Relaxed structures from a DFT study of these cases:
- a layer of atomic O on the Si-terminated tetragonal WSi2(112) surface; 9.7 O atoms/nm²
- subsurface interstitial O under the Si-terminated tetragonal WSi2(112) surface
- inward diffusion of O at the Si-terminated tetragonal WSi2(112) surface
- outward diffusion of O at the Si-terminated tetragonal WSi2(112) surface
- the transition state for diffusion of O into the Si-terminated tetragonal WSi2(112) surface

They can include metastable forms, forms that only their symmetry keeps from distorting, and reference structures, such as a clean host or a free molecule. Many lattices were held, and may come from another functional. Learned potentials proposed many of the starting structures, and made any amorphous part.

A slab (8 O, 48 Si and 20 W atoms), relaxed in rev-vdW-DF2 with the first 20 atoms held:
76
Lattice="9.1245 0 0 -4.5622 9.0855 0 0 0 24" pbc="T T F"
Si 2.281 3.577 5.5
Si 6.843 3.577 5.5
Si -2.281 8.12 5.5
Si 2.281 8.12 5.5
Si 0 2.423 6.17
Si 4.562 2.423 6.17
Si 0 6.966 6.17
Si 4.562 6.966 6.17
W 2.281 1.302 6.821
W 6.843 1.302 6.821
W -2.281 5.844 6.821
W 2.281 5.844 6.821
Si 0 0.18 7.473
Si 4.562 0.18 7.473
Si 0 4.723 7.473
Si 4.562 4.723 7.473
Si 2.281 3.569 8.143
Si 6.843 3.569 8.143
Si -2.281 8.111 8.143
Si 2.281 8.111 8.143
W -0.003 2.437 8.804
W 4.565 2.441 8.824
W 0.001 6.98 8.823
W 4.563 6.98 8.821
Si 2.28 1.295 9.41
Si 6.845 1.303 9.414
Si -2.282 5.842 9.42
Si 2.281 5.846 9.412
Si 4.565 0.147 10.11
Si 0.002 0.155 10.121
Si -0.005 4.7 10.113
Si 4.564 4.697 10.13
W 2.282 3.574 10.735
W 6.841 3.581 10.796
W -2.267 8.107 10.777
W 2.272 8.11 10.777
Si 0.004 2.44 11.391
Si 4.565 2.439 11.444
Si 4.566 6.972 11.435
Si -0.006 7.002 11.467
Si 2.292 1.279 12.078
Si 6.839 1.297 12.075
Si -2.298 5.846 12.109
Si 2.279 5.863 12.095
W 0.006 0.161 12.673
W 4.56 0.15 12.794
W 0.005 4.703 12.778
W 4.551 4.693 12.795
Si 2.255 3.553 13.213
Si 2.351 8.125 13.415
Si -2.356 8.156 13.425
Si 6.833 3.602 13.495
Si -0.158 2.32 13.956
Si 4.701 2.37 14.066
Si 4.589 6.935 14.055
Si 0.031 6.925 14.166
W 6.863 1.23 14.656
W 2.269 1.442 14.666
W -2.285 5.886 14.707
W 2.319 5.871 14.698
Si 4.238 0.078 15.372
Si 3.235 3.607 15.414
Si 0.455 4.451 15.375
O 0.676 2.686 15.478
Si -2.297 8.035 15.999
Si 2.336 7.989 16.01
O -1 4.442 16.238
O 5.663 0.126 16.307
Si 5.367 4.867 16.325
O 1.156 0.26 16.355
O 3.687 4.883 16.517
Si 8.604 0.688 16.552
Si 7.29 2.913 16.551
O 3.452 8.339 17.215
O 5.951 3.653 17.29
O -0.857 1.99 17.582

A slab (8 O, 48 Si and 20 W atoms), relaxed in rev-vdW-DF2 with the first 20 atoms held:
76
Lattice="9.1245 0 0 -4.5622 9.0855 0 0 0 24" pbc="T T F"
Si 2.281 3.577 5.5
Si 6.843 3.577 5.5
Si -2.281 8.12 5.5
Si 2.281 8.12 5.5
Si 0 2.423 6.17
Si 4.562 2.423 6.17
Si 0 6.966 6.17
Si 4.562 6.966 6.17
W 2.281 1.302 6.821
W 6.843 1.302 6.821
W -2.281 5.844 6.821
W 2.281 5.844 6.821
Si 0 0.18 7.473
Si 4.562 0.18 7.473
Si 0 4.723 7.473
Si 4.562 4.723 7.473
Si 2.281 3.569 8.143
Si 6.843 3.569 8.143
Si -2.281 8.111 8.143
Si 2.281 8.111 8.143
W 0 2.436 8.8
W 4.561 2.44 8.819
W -0.004 6.98 8.815
W 4.566 6.98 8.819
Si 2.282 1.29 9.41
Si 6.846 1.305 9.419
Si -2.284 5.841 9.428
Si 2.282 5.846 9.402
Si 4.566 0.148 10.111
Si 0.005 0.155 10.125
Si -0.008 4.697 10.114
Si 4.567 4.699 10.137
W 2.285 3.567 10.731
W 6.834 3.572 10.788
W -2.266 8.107 10.782
W 2.275 8.119 10.754
Si 0 2.431 11.396
Si 4.574 2.442 11.451
Si 0.001 7.001 11.463
Si 4.563 6.976 11.458
Si 2.268 5.858 12.027
Si 2.303 1.279 12.08
Si 6.849 1.303 12.104
Si -2.288 5.833 12.129
W 0.015 0.158 12.682
W -0.029 4.678 12.733
W 4.574 0.166 12.791
W 4.582 4.684 12.795
Si 2.279 3.568 13.223
Si -2.351 8.134 13.412
Si 2.368 8.143 13.419
Si 6.829 3.576 13.521
Si -0.117 2.318 13.974
Si 0.004 6.916 14.109
Si 4.68 2.403 14.175
Si 4.598 6.862 14.164
W 2.264 5.864 14.515
W 2.32 1.405 14.644
W 6.904 1.231 14.712
W -2.261 5.833 14.782
Si 4.349 0.08 15.333
Si 0.581 4.413 15.339
O 0.824 2.678 15.475
Si 3.385 3.945 15.503
Si -2.242 8.018 15.906
Si 2.404 7.823 16.015
O -0.823 4.398 16.242
O 1.233 0.2 16.337
O 1.181 9.084 16.307
Si 8.685 0.567 16.552
Si 7.554 2.832 16.672
Si 5.678 4.691 16.695
O 4.113 4.301 16.978
O 3.517 8.237 17.209
O -0.576 1.86 17.613
O 6.453 3.605 17.666

A slab (8 O, 48 Si and 20 W atoms), relaxed in rev-vdW-DF2 with the first 20 atoms held:
76
Lattice="9.1245 0 0 -4.5622 9.0855 0 0 0 24" pbc="T T F"
Si 2.281 3.577 5.5
Si 6.843 3.577 5.5
Si -2.281 8.12 5.5
Si 2.281 8.12 5.5
Si 0 2.423 6.17
Si 4.562 2.423 6.17
Si 0 6.966 6.17
Si 4.562 6.966 6.17
W 2.281 1.302 6.821
W 6.843 1.302 6.821
W -2.281 5.844 6.821
W 2.281 5.844 6.821
Si 0 0.18 7.473
Si 4.562 0.18 7.473
Si 0 4.723 7.473
Si 4.562 4.723 7.473
Si 2.281 3.569 8.143
Si 6.843 3.569 8.143
Si -2.281 8.111 8.143
Si 2.281 8.111 8.143
W -0.001 2.438 8.8
W 4.562 2.44 8.821
W 0.002 6.978 8.818
W 4.56 6.979 8.813
Si 2.282 1.3 9.413
Si 6.845 1.303 9.412
Si -2.284 5.844 9.419
Si 2.282 5.841 9.413
Si 4.561 0.15 10.107
Si 0.002 0.157 10.118
Si -0.003 4.697 10.114
Si 4.564 4.693 10.128
W 2.281 3.572 10.77
W 6.843 3.576 10.776
W -2.265 8.115 10.762
W 2.267 8.109 10.773
Si 0.01 2.444 11.39
Si 4.568 6.971 11.423
Si 4.562 2.441 11.456
Si -0.003 7.003 11.462
Si 2.28 1.305 12.093
Si 6.83 1.294 12.059
Si -2.274 5.848 12.105
Si 2.273 5.841 12.083
W -0.003 0.154 12.663
W 4.547 0.163 12.792
W -0.005 4.697 12.777
W 4.572 4.703 12.763
Si 2.371 3.575 13.377
Si 6.81 3.57 13.433
Si -2.346 8.146 13.376
Si 2.343 8.104 13.408
Si -0.174 2.301 13.922
Si 4.583 6.925 14.044
Si 0.059 6.925 14.134
Si 4.562 2.45 14.201
W 6.813 1.221 14.625
W 2.234 1.363 14.671
W 2.331 5.826 14.663
W -2.256 5.878 14.686
Si 4.249 0.1 15.31
Si 0.41 4.44 15.338
O 0.644 2.642 15.471
Si 5.181 4.605 15.856
Si -2.457 8.037 15.881
Si 2.322 7.931 16.013
O -1.06 4.446 16.189
O 5.63 0.057 16.288
O 1.056 0.259 16.325
O 3.586 4.906 16.296
Si 8.505 0.699 16.542
Si 7.215 2.916 16.491
Si 2.472 3.562 16.486
O 5.791 3.6 17.065
O 3.393 8.354 17.235
O -0.956 2.014 17.559

A slab (8 O, 48 Si and 20 W atoms), relaxed in rev-vdW-DF2 with the first 20 atoms held:
76
Lattice="9.1245 0 0 -4.5622 9.0855 0 0 0 24" pbc="T T F"
Si 2.281 3.577 5.5
Si 6.843 3.577 5.5
Si -2.281 8.12 5.5
Si 2.281 8.12 5.5
Si 0 2.423 6.17
Si 4.562 2.423 6.17
Si 0 6.966 6.17
Si 4.562 6.966 6.17
W 2.281 1.302 6.821
W 6.843 1.302 6.821
W -2.281 5.844 6.821
W 2.281 5.844 6.821
Si 0 0.18 7.473
Si 4.562 0.18 7.473
Si 0 4.723 7.473
Si 4.562 4.723 7.473
Si 2.281 3.569 8.143
Si 6.843 3.569 8.143
Si -2.281 8.111 8.143
Si 2.281 8.111 8.143
W 0.004 2.439 8.803
W 4.559 2.44 8.82
W 0.001 6.977 8.82
W 4.56 6.978 8.815
Si 2.282 1.299 9.413
Si 6.844 1.301 9.407
Si -2.283 5.843 9.42
Si 2.28 5.84 9.413
Si 0.006 0.156 10.116
Si 4.563 0.15 10.108
Si -0.001 4.696 10.121
Si 4.562 4.693 10.129
W 2.282 3.571 10.785
W 6.837 3.57 10.767
W -2.257 8.111 10.769
W 2.267 8.108 10.765
Si -0.005 2.444 11.407
Si 4.565 6.969 11.425
Si 4.566 2.444 11.456
Si 0.004 6.998 11.469
Si 2.276 1.305 12.091
Si 6.84 1.29 12.052
Si -2.27 5.841 12.099
Si 2.282 5.849 12.075
W -0.003 0.151 12.65
W 4.537 0.176 12.79
W -0.015 4.693 12.785
W 4.593 4.706 12.771
Si 2.358 3.577 13.377
Si 6.84 3.569 13.43
Si -2.345 8.133 13.367
Si 2.344 8.11 13.412
Si -0.075 2.296 13.924
Si 0.069 6.924 14.133
Si 4.593 6.919 14.076
Si 4.57 2.438 14.163
W 6.863 1.241 14.62
W 2.336 5.861 14.622
W 2.217 1.339 14.693
W -2.243 5.881 14.696
Si 4.274 0.125 15.296
Si 0.539 4.41 15.377
Si 5.13 4.593 15.795
Si -2.468 8.042 15.86
Si 2.339 7.911 16.028
O 1.391 3.032 16.15
O -0.98 4.435 16.173
O 3.487 4.642 16.23
O 5.646 0.05 16.278
O 1.034 0.279 16.286
Si 7.256 2.951 16.444
Si 8.493 0.702 16.538
Si 2.899 3.101 16.951
O 5.814 3.613 17.004
O 3.388 8.375 17.261
O -0.915 2.046 17.518
